Relaxed surfaces of Zr6BeB11 (P-62m)

Miller indices refer to the conventional cell with roughly a = 5.6 Å, c = 7.1 Å. A slab's termination, or an adsorbate's site, needn't be the most stable one. Unless it was free, the lattice is the bulk crystal's, which may come from another functional.

A (11-22) slab (55 B, 5 Be and 30 Zr atoms), relaxed in r2SCAN with the first 26 atoms held:
90
Lattice="8.9901 0 0 0 9.6193 0 0 0 24.4906" pbc="T T F"
Be 8.339 0 10.44
B 3.844 1.603 10.44
B 8.339 3.206 10.44
B 3.844 4.81 10.44
B 8.339 6.413 10.44
B 3.844 8.016 10.44
B 2.702 1.609 11.893
B 7.217 3.144 11.867
B 2.696 4.81 11.901
B 7.217 6.475 11.867
B 2.702 8.01 11.893
B 7.151 0 11.952
Zr 4.664 0 12.253
Zr 0.166 1.609 12.263
Zr 4.658 3.201 12.261
Zr 0.173 4.81 12.255
Zr 4.658 6.419 12.261
Zr 0.166 8.01 12.263
B 2.128 0 12.623
B 6.623 1.603 12.623
B 2.128 3.206 12.623
Be 6.623 4.81 12.623
B 2.128 6.413 12.623
B 6.623 8.016 12.623
B 5.502 1.665 14.051
B 5.502 7.954 14.051
B 1.749 0 7.728
B 6.23 1.605 7.725
B 1.807 3.114 7.673
B 6.222 4.81 7.738
B 1.807 6.505 7.673
B 6.23 8.015 7.725
Zr 8.099 0 7.871
Zr 3.615 1.58 7.904
Zr 8.073 3.193 7.894
Zr 3.612 4.81 7.87
Zr 8.073 6.426 7.894
Zr 3.615 8.039 7.904
Be 1.116 4.81 8.143
B 1.145 1.589 8.228
B 1.145 8.03 8.228
B 5.637 0 8.263
B 5.611 3.201 8.256
B 5.611 6.418 8.256
B 4.419 0 9.719
B 8.937 1.655 9.661
B 4.419 3.204 9.702
B 8.866 4.81 9.739
B 4.419 6.416 9.702
B 8.937 7.965 9.661
Zr 1.894 0 10.123
Zr 6.376 1.609 10.133
Zr 1.877 3.207 10.113
Zr 6.374 4.81 10.123
Zr 1.877 6.412 10.113
Zr 6.376 8.01 10.133
B 0.988 0 14.101
B 0.993 3.2 14.101
B 0.993 6.42 14.101
B 5.447 4.81 14.177
Zr 7.451 0 14.386
Zr 2.943 1.615 14.39
Zr 7.445 3.199 14.389
Zr 7.445 6.42 14.389
Zr 2.943 8.004 14.39
Zr 2.956 4.81 14.454
B 0.41 1.599 14.811
B 4.907 3.207 14.832
B 0.419 4.81 14.828
B 4.907 6.412 14.832
B 0.41 8.02 14.811
Be 4.918 0 14.851
B 8.206 1.602 16.268
B 3.723 3.119 16.264
B 8.213 4.81 16.267
B 3.723 6.501 16.264
B 8.206 8.017 16.268
B 3.668 0 16.42
Zr 1.233 0 16.629
Zr 5.74 1.623 16.647
Zr 1.186 3.162 16.623
Zr 5.784 4.81 16.622
Zr 1.186 6.457 16.623
Zr 5.74 7.996 16.647
B 7.574 0 16.784
B 3.084 1.587 16.816
B 7.602 3.202 16.789
B 7.602 6.418 16.789
B 3.084 8.033 16.816
Be 3.125 4.81 17.009

A (30-34) slab (99 B, 9 Be and 54 Zr atoms), relaxed in r2SCAN:
162
Lattice="5.5537 0 0 0 28.6344 0 0 0 24.5917" pbc="T T F"
Be 0.036 19.567 7.515
B 1.721 0.637 7.649
Zr 0.898 2.93 7.619
Zr 0.942 7.684 7.572
Zr 0.932 12.435 7.622
Zr 0.956 17.157 7.584
Zr 0.968 22.032 7.603
Zr 0.889 26.748 7.596
B 0.087 10.058 7.724
B 1.751 10.066 7.734
B 0.092 14.801 7.746
B 1.764 14.809 7.744
B 1.866 19.603 7.664
B 0.09 0.55 7.753
B 0.089 5.304 7.772
B 1.761 5.294 7.756
B 0.089 24.369 7.758
B 1.757 24.376 7.768
B 4.592 8.954 8.549
B 2.772 8.94 8.644
Be 2.809 28.026 8.579
Zr 3.696 1.792 8.699
B 2.753 4.163 8.693
B 4.626 4.163 8.698
Zr 3.691 6.532 8.688
Zr 3.701 11.301 8.698
B 2.77 13.689 8.686
B 4.642 13.68 8.683
Zr 3.716 16.061 8.673
B 4.597 18.401 8.7
B 2.772 18.469 8.662
Zr 3.669 20.872 8.742
B 2.769 23.248 8.693
B 4.638 23.245 8.673
Zr 3.712 25.6 8.711
B 4.734 28.043 8.718
B 0.006 3.093 9.94
B 1.838 3.101 9.932
B 1.916 7.869 9.89
Be 5.55 7.862 9.895
B 0.006 12.625 9.93
B 1.841 12.62 9.933
B 0.009 17.397 9.893
B 1.809 17.433 9.85
Zr 0.906 19.774 9.94
B 0.009 22.17 9.919
B 1.848 22.174 9.929
B 1.818 26.911 9.932
B 0.017 26.951 9.914
Zr 0.93 0.711 10.011
Zr 0.924 5.466 10.017
Zr 0.937 10.254 9.998
Zr 0.916 14.995 10.007
Zr 0.932 24.556 10.008
B 4.589 25.902 11.031
B 2.784 2.01 11.1
B 4.627 2.006 11.099
Zr 3.702 4.389 11.104
B 4.582 6.735 11.129
B 2.78 6.779 11.08
Zr 3.688 9.162 11.101
B 2.783 11.544 11.088
B 4.62 11.543 11.086
Zr 3.705 13.912 11.111
Be 2.785 16.311 11.079
B 4.69 16.312 11.076
Zr 3.702 18.7 11.071
B 2.776 21.08 11.086
B 4.62 21.081 11.089
Zr 3.696 23.465 11.104
B 2.788 25.866 11.077
Zr 3.708 28.249 11.089
B 1.851 0.931 12.315
B 5.548 0.934 12.311
Zr 0.917 3.313 12.315
B 5.542 5.705 12.3
B 1.82 5.752 12.261
Zr 0.923 8.092 12.288
B 1.865 10.472 12.296
B 5.545 10.472 12.296
Zr 0.923 12.853 12.303
B 1.82 15.193 12.33
B 5.542 15.24 12.291
Zr 0.917 17.631 12.276
B 1.851 20.013 12.277
B 5.548 20.011 12.281
Zr 0.933 22.388 12.306
B 1.929 24.79 12.296
Be 5.541 24.79 12.296
Zr 0.933 27.191 12.286
Zr 3.702 2.245 13.521
Be 2.785 4.633 13.513
B 4.69 4.633 13.516
Zr 3.705 7.033 13.481
B 2.783 9.401 13.504
B 4.62 9.402 13.506
Zr 3.688 11.782 13.491
B 2.78 14.166 13.512
B 4.582 14.209 13.462
Zr 3.702 16.556 13.488
B 2.784 18.934 13.492
B 4.627 18.938 13.493
Zr 3.708 21.33 13.503
B 2.788 23.714 13.515
Zr 3.696 26.114 13.488
B 2.776 28.499 13.506
B 4.62 28.498 13.503
B 4.589 23.677 13.561
Zr 0.916 5.949 14.584
Zr 0.937 10.69 14.593
Zr 0.924 15.479 14.575
Zr 0.93 20.234 14.581
Zr 0.932 25.023 14.584
Zr 0.906 1.171 14.652
B 0.009 3.548 14.698
B 1.809 3.511 14.742
B 0.006 8.32 14.661
B 1.841 8.324 14.659
B 1.916 13.075 14.702
Be 5.55 13.083 14.697
B 1.838 17.843 14.659
B 0.006 17.851 14.651
B 0.017 22.628 14.678
B 1.818 22.668 14.66
B 0.009 27.409 14.673
B 1.848 27.405 14.663
Zr 3.669 0.073 15.849
B 2.772 2.476 15.93
B 4.597 2.544 15.892
Zr 3.716 4.883 15.919
B 2.77 7.255 15.906
B 4.642 7.265 15.909
Zr 3.701 9.643 15.893
B 2.772 12.005 15.947
Zr 3.691 14.412 15.904
B 2.753 16.781 15.898
B 4.626 16.782 15.894
Zr 3.696 19.152 15.893
B 4.734 21.536 15.874
Zr 3.712 23.979 15.881
B 2.769 26.331 15.899
B 4.638 26.334 15.919
B 4.592 11.99 16.043
Be 2.809 21.553 16.013
B 0.092 6.143 16.846
B 1.764 6.135 16.848
B 0.089 15.641 16.82
B 1.761 15.651 16.835
B 0.09 20.394 16.838
B 0.089 25.21 16.834
B 1.757 25.203 16.824
B 1.866 1.342 16.927
B 0.087 10.887 16.867
B 1.751 10.879 16.858
B 1.721 20.308 16.942
Zr 0.956 3.788 17.008
Zr 0.932 8.51 16.969
Zr 0.942 13.26 17.02
Zr 0.898 18.014 16.972
Zr 0.889 22.831 16.996
Zr 0.968 27.547 16.989
Be 0.036 1.377 17.076

A (10-11) slab (66 B, 6 Be and 36 Zr atoms), relaxed in r2SCAN:
108
Lattice="5.5537 0 0 0 17.101 0 0 0 26.9298" pbc="T T F"
Be 0.111 2.87 7.418
B 1.86 2.701 7.642
Zr 0.955 0.51 7.875
Zr 3.684 9.126 7.956
B 0.096 15.331 8.345
B 1.778 15.338 8.344
B 2.846 6.87 8.374
B 4.53 6.856 8.359
Zr 3.612 4.495 8.511
Zr 0.928 12.984 8.549
B 2.815 2.001 8.807
B 4.61 2.007 8.809
B 0.026 10.58 8.893
B 1.8 10.569 8.901
Zr 0.919 8.226 9.144
Zr 3.726 16.731 9.097
B 2.776 14.374 9.431
B 4.644 14.374 9.435
B 1.849 5.907 9.48
B 5.52 5.893 9.464
Zr 0.914 3.518 9.787
Zr 3.699 12.03 9.787
B 0.026 1.142 10.125
B 1.821 1.156 10.092
B 4.587 9.713 10.111
B 2.776 9.685 10.16
Zr 3.686 7.339 10.594
Zr 0.925 15.856 10.564
B 2.769 4.949 10.809
B 4.611 4.95 10.803
B 0.005 13.484 10.803
B 1.845 13.481 10.807
Zr 3.71 2.597 11.103
Zr 0.929 11.144 11.154
Be 2.793 0.212 11.447
B 4.7 0.223 11.434
Be 0.002 8.769 11.492
B 1.913 8.777 11.488
Zr 0.923 6.4 11.813
Zr 3.709 14.934 11.781
B 1.842 4.045 12.122
B 5.553 4.043 12.127
B 2.782 12.584 12.118
B 4.622 12.585 12.115
Zr 0.924 1.679 12.476
Zr 3.694 10.234 12.503
B 2.768 7.869 12.832
B 1.819 16.388 12.846
B 5.55 16.426 12.796
B 4.593 7.831 12.882
Zr 3.705 5.492 13.148
Zr 0.928 14.04 13.122
B 2.777 3.14 13.465
B 4.633 3.14 13.465
B 0 11.69 13.465
B 1.857 11.69 13.465
Zr 3.705 0.787 13.782
Zr 0.928 9.34 13.808
B 4.593 15.549 14.048
B 1.819 6.992 14.084
B 5.55 6.955 14.134
B 2.768 15.511 14.097
Zr 3.694 13.146 14.427
Zr 0.924 4.6 14.453
B 1.842 2.235 14.808
B 5.553 2.237 14.803
B 2.782 10.796 14.812
B 4.622 10.795 14.815
Zr 3.709 8.446 15.149
Zr 0.923 16.981 15.117
Be 0.002 14.611 15.438
B 1.913 14.604 15.442
Be 2.793 6.067 15.483
B 4.7 6.057 15.496
Zr 3.71 3.683 15.827
Zr 0.929 12.236 15.776
B 2.769 1.331 16.121
B 4.611 1.329 16.127
B 0.005 9.896 16.127
B 1.845 9.9 16.123
Zr 3.686 16.041 16.336
Zr 0.925 7.524 16.366
B 0.026 5.137 16.805
B 1.821 5.123 16.838
B 2.776 13.695 16.77
B 4.587 13.668 16.819
Zr 0.914 2.761 17.143
Zr 3.699 11.35 17.143
B 1.849 0.373 17.45
B 5.52 0.387 17.466
B 2.776 9.006 17.499
B 4.644 9.006 17.495
Zr 3.726 6.649 17.833
Zr 0.919 15.154 17.786
B 0.026 12.8 18.036
B 1.8 12.811 18.029
B 2.815 4.278 18.123
B 4.61 4.272 18.12
Zr 3.612 1.784 18.419
Zr 0.928 10.396 18.381
B 0.096 8.049 18.585
B 1.778 8.042 18.586
B 2.846 16.51 18.556
B 4.53 16.525 18.571
Zr 3.684 14.254 18.974
Zr 0.955 5.769 19.055
B 1.86 3.578 19.288
Be 0.111 3.409 19.512

A (10-12) slab (44 B, 4 Be and 24 Zr atoms), relaxed in r2SCAN with the first 30 atoms held:
72
Lattice="5.5537 0 0 0 11.9377 0 0 0 26.8627" pbc="T T F"
Zr 3.706 2.653 11.287
Zr 0.929 8.624 11.291
B 4.592 4.938 11.804
B 2.777 4.988 11.767
B 0 10.957 11.767
B 1.848 10.952 11.771
Zr 0.919 1.356 12.24
Zr 3.696 7.328 12.244
B 0 3.696 12.717
B 1.815 3.746 12.68
B 2.777 9.665 12.717
B 4.625 9.67 12.713
Zr 3.706 0.06 13.193
Zr 0.929 6.031 13.197
Be 2.777 2.404 13.666
B 4.7 2.404 13.666
B 0 8.373 13.666
B 1.858 8.373 13.666
Zr 3.706 4.749 14.139
Zr 0.929 10.715 14.136
B 0 1.112 14.616
B 2.777 7.081 14.616
B 4.625 7.077 14.619
B 1.815 1.062 14.652
Zr 0.919 3.452 15.092
Zr 3.696 9.419 15.089
B 4.592 11.808 15.528
B 0 5.789 15.565
B 1.848 5.794 15.562
B 2.777 11.758 15.565
Zr 0.92 2.04 7.648
B 0.082 4.213 8.209
B 1.774 4.202 8.19
Zr 3.704 0.622 8.513
Zr 0.944 6.568 8.48
B 2.778 2.92 8.896
B 4.623 2.92 8.892
B 0.075 8.856 9.03
B 1.759 8.858 9.051
Zr 3.692 5.246 9.37
Zr 0.931 11.188 9.398
B 4.597 7.623 9.684
B 2.772 7.593 9.77
B 0.006 1.601 9.869
B 1.845 1.606 9.866
Zr 3.701 9.899 10.297
Zr 0.929 3.922 10.435
B 2.777 0.299 10.795
B 4.633 0.294 10.787
B 1.918 6.303 10.794
Be 5.549 6.295 10.802
Zr 3.707 2.181 15.955
Zr 0.9 8.121 16.029
B 2.772 4.5 16.521
B 4.637 4.489 16.492
Be 0.01 10.485 16.637
B 1.936 10.502 16.569
Zr 3.68 6.78 16.897
Zr 0.935 0.909 16.999
B 1.861 3.212 17.533
B 5.552 3.203 17.503
B 4.556 9.105 17.52
B 2.757 9.153 17.508
Zr 0.897 5.56 17.891
Zr 3.667 11.574 17.898
B 2.862 1.933 18.207
B 4.544 1.941 18.205
B 1.766 7.953 18.242
B 5.491 7.823 18.406
Zr 3.761 4.183 18.761
Be 3.64 8.266 18.983
B 4.668 6.519 19.132
